Relaxed surfaces of Si2TeS3 (P2221)

Miller indices refer to the conventional cell with roughly a = 5.6 Å, b = 9.1 Å, c = 5.8 Å. A slab's termination, or an adsorbate's site, needn't be the most stable one. Unless it was free, the lattice is the bulk crystal's, which may come from another functional.

A (010) slab (24 S, 16 Si and 8 Te atoms), relaxed in r2SCAN+rVV10:
48
Lattice="5.7818 0 0 0 11.2162 0 0 0 32.4341" pbc="T T F"
Te 3.349 0.873 7.028
Te 5.281 10.144 7.139
Si 1.418 11.205 8.456
Si 2.666 6.257 9.189
S 2.812 4.093 9.414
S 0.322 1.512 9.487
S 0.486 6.788 9.488
S 2.52 9.781 9.619
Si 1.584 2.823 10.6
Si 1.223 8.409 10.593
S 5.565 9.614 11.576
S 2.974 1.561 11.652
S 0.135 3.987 11.691
S 2.681 7.218 11.727
Si 4.438 2.761 12.649
Si 4.227 8.393 12.698
S 5.596 1.305 13.73
S 3.183 4.176 13.683
S 5.501 6.995 13.692
S 3.036 9.826 13.754
Si 4.337 5.577 14.835
Si 4.319 11.189 14.835
Te 2.894 1.484 16.212
Te 0.041 4.069 16.15
Te 2.873 7.092 16.173
Te 5.727 9.677 16.235
Si 1.448 5.581 17.55
Si 1.43 11.185 17.551
S 2.732 4.217 18.632
S 0.266 1.387 18.694
S 0.171 6.914 18.655
S 2.584 9.785 18.703
Si 1.54 2.785 19.688
Si 1.329 8.37 19.736
S 3.086 1.609 20.658
S 2.793 7.169 20.733
S 5.632 9.596 20.694
S 0.202 4.006 20.81
Si 4.544 2.801 21.793
Si 4.183 8.431 21.786
S 3.247 4.173 22.766
S 5.282 1.18 22.898
S 5.445 7.121 22.899
S 2.955 9.701 22.971
Si 3.101 0.649 23.197
Si 4.35 5.597 23.929
Te 0.487 4.535 25.246
Te 2.419 6.481 25.358

A (010) slab (12 S, 8 Si and 4 Te atoms), relaxed in r2SCAN+rVV10 with the first 11 atoms held:
24
Lattice="5.6081 0 0 0 5.7818 0 0 0 31.0784" pbc="T T F"
S 1.601 0 11.674
S 4.007 2.891 11.674
Si 2.804 4.336 12.701
S 1.377 3.117 13.739
S 4.231 5.556 13.739
Si 0 4.336 14.861
Te 1.512 0 16.217
Te 4.096 2.891 16.217
Si 0 1.445 17.573
S 4.231 0.226 18.695
S 1.377 2.665 18.695
Te 4.666 3.338 7
Te 0.943 5.332 7.001
Si 0.001 1.445 8.449
S 4.174 0.268 9.529
S 1.435 2.622 9.528
Si 2.804 1.445 10.646
Si 2.805 1.453 19.736
S 1.632 5.689 20.686
S 4.046 2.835 20.789
Si 2.841 4.249 21.83
S 1.209 3.375 22.832
S 4.033 5.516 23.055
Si 0.588 5.478 23.281

A (110) slab (18 S, 12 Si and 6 Te atoms), relaxed in r2SCAN+rVV10:
36
Lattice="5.7818 0 0 0 10.6783 0 0 0 28.4037" pbc="T T F"
S 2.216 6.651 7.101
Te 3.041 4.176 8.127
S 5.767 8.866 8.376
Si 1.398 7.288 8.85
S 3.168 0.102 9.165
Si 3.998 2.032 9.278
S 0.119 5.843 9.846
Si 4.345 9.098 9.936
Si 1.456 4.247 10.101
Te 0.339 1.987 10.462
S 2.822 7.714 10.465
S 5.558 9.311 11.701
S 2.724 4.319 11.854
Te 3.003 0.823 12.96
S 0.12 6.022 13.225
Si 4.382 9.5 13.493
Si 1.537 4.47 13.64
S 3.179 7.828 14.117
S 0.288 2.85 14.286
Si 4.428 6.208 14.764
Si 1.491 1.179 14.911
S 3.011 4.656 15.178
Te 0.112 9.855 15.443
S 5.615 6.359 16.55
S 2.667 1.367 16.703
S 5.713 2.964 17.939
Te 3.23 8.691 17.941
Si 4.346 6.431 18.303
Si 1.454 1.581 18.468
S 3.01 4.836 18.558
Si 1.107 8.646 19.126
S 0.278 10.576 19.239
Si 4.289 3.39 19.554
S 2.876 1.812 20.028
Te 0.15 6.503 20.277
S 5.107 4.027 21.302

A (121) slab (24 S, 16 Si and 8 Te atoms), relaxed in r2SCAN+rVV10 with the first 14 atoms held:
48
Lattice="8.0548 0 0 -0.2455 12.1406 0 0 0 26.2641" pbc="T T F"
Si 2.99 3.299 11.027
Si 1.038 0.347 11.101
S 0.797 5.707 12.974
S 3.19 2.828 13.108
S 5.183 5.522 13.183
Te 7.032 8.856 13.156
S 0.709 12.109 13.221
S 6.94 2.639 13.322
Te 2.852 8.751 13.274
S 5.025 11.877 13.483
Si 7.017 6.454 13.822
Si 5.065 3.503 13.896
Si 7.14 0.629 14.04
Si 4.942 9.818 14.114
S 0.476 5.125 7.01
S 5.036 10.645 7.021
Te 3.604 1.699 7.161
Te 7.383 2.446 7.273
S 7.179 8.154 7.506
S 5.003 5.417 7.586
Si 5.775 0.484 7.713
Si 7.053 6.034 8.045
Si 5.178 3.385 8.132
Si 5.915 9.463 8.575
S 4.647 8.216 9.751
Te 2.715 11.435 9.943
Te 6.48 11.585 10.117
S 7.049 5.646 10.179
S 1.127 8.207 10.217
S 4.96 2.894 10.286
S 2.746 5.293 10.312
S 1.13 2.379 10.439
Si 2.987 9.096 10.823
Si 0.895 6.185 10.887
S 1.001 9.48 15.647
S 4.753 3.054 15.98
S 7.287 0.206 16.106
Si 2.816 3.922 16.132
Te 3.296 6.292 16.286
S 4.645 9.508 16.258
Te 7.212 6.277 16.401
S 1.066 2.992 16.563
S 2.95 0.079 16.74
Si 1.225 7.722 16.804
Si 2.629 10.118 16.852
Si 0.975 0.819 17.302
S 2.087 8.786 18.502
S 0.448 0.724 19.19

A (011) slab (36 S, 24 Si and 12 Te atoms), relaxed in r2SCAN+rVV10:
72
Lattice="10.7705 0 0 0 11.2162 0 0 0 28.8942" pbc="T T F"
Te 9.962 4.509 6.658
S 4.851 1.507 7.224
Te 1.299 1.272 8.255
S 3.582 4.333 8.319
S 3.945 9.52 8.342
Si 3.718 0.393 8.668
S 8.556 1.259 8.658
S 8.518 7.183 8.742
Si 10.06 5.549 8.757
Si 4.996 2.834 8.914
Te 1.278 7.117 9.329
Si 10.21 0.189 9.366
S 6.715 3.967 9.436
Si 3.218 5.71 9.936
Si 8.379 2.835 10.164
Si 4.798 8.932 10.233
S 5.051 6.836 10.314
S 6.754 9.824 10.253
S 4.443 1.383 10.413
Si 8.37 8.423 10.436
S 9.9 4.247 10.536
S 10.131 9.802 10.673
Te 2.817 9.739 11.671
Te 2.856 4.12 11.828
S 8.278 1.594 11.92
S 8.548 7.171 12.16
S 1.223 1.197 13.364
S 6.793 4.191 13.351
S 6.859 9.711 13.525
S 1.056 6.957 13.564
Si 8.345 2.754 13.723
Si 2.672 5.567 13.822
Si 2.867 11.065 13.844
Si 8.383 8.281 13.985
S 10.078 3.906 14.236
Te 4.724 1.412 14.398
Te 4.587 7.021 14.496
S 10.004 9.514 14.659
Si 0.928 2.673 14.909
Si 6.444 5.457 15.05
Si 6.639 11.175 15.072
Si 0.966 8.363 15.172
S 8.255 1.349 15.33
S 2.453 4.103 15.37
S 8.089 6.805 15.53
S 2.519 9.799 15.544
S 0.763 1.563 16.735
S 1.033 7.202 16.974
Te 6.455 9.728 17.066
Te 6.494 4.13 17.223
S 9.95 4.194 18.221
S 10.182 9.855 18.359
Si 0.941 2.815 18.458
S 4.868 6.991 18.481
S 4.26 1.228 18.58
S 2.557 4.216 18.641
Si 4.513 3.324 18.661
Si 0.933 8.443 18.73
Si 6.093 0.102 18.958
Si 9.872 5.797 19.529
S 2.596 9.575 19.458
Te 8.034 1.509 19.565
Si 4.315 8.442 19.98
Si 10.022 11.157 20.138
S 0.794 1.575 20.152
Si 5.594 6.001 20.226
S 0.755 6.867 20.236
S 5.366 3.912 20.553
Te 8.013 6.88 20.639
S 5.729 9.941 20.575
S 4.46 7.116 21.671
Te 10.12 10.117 22.237
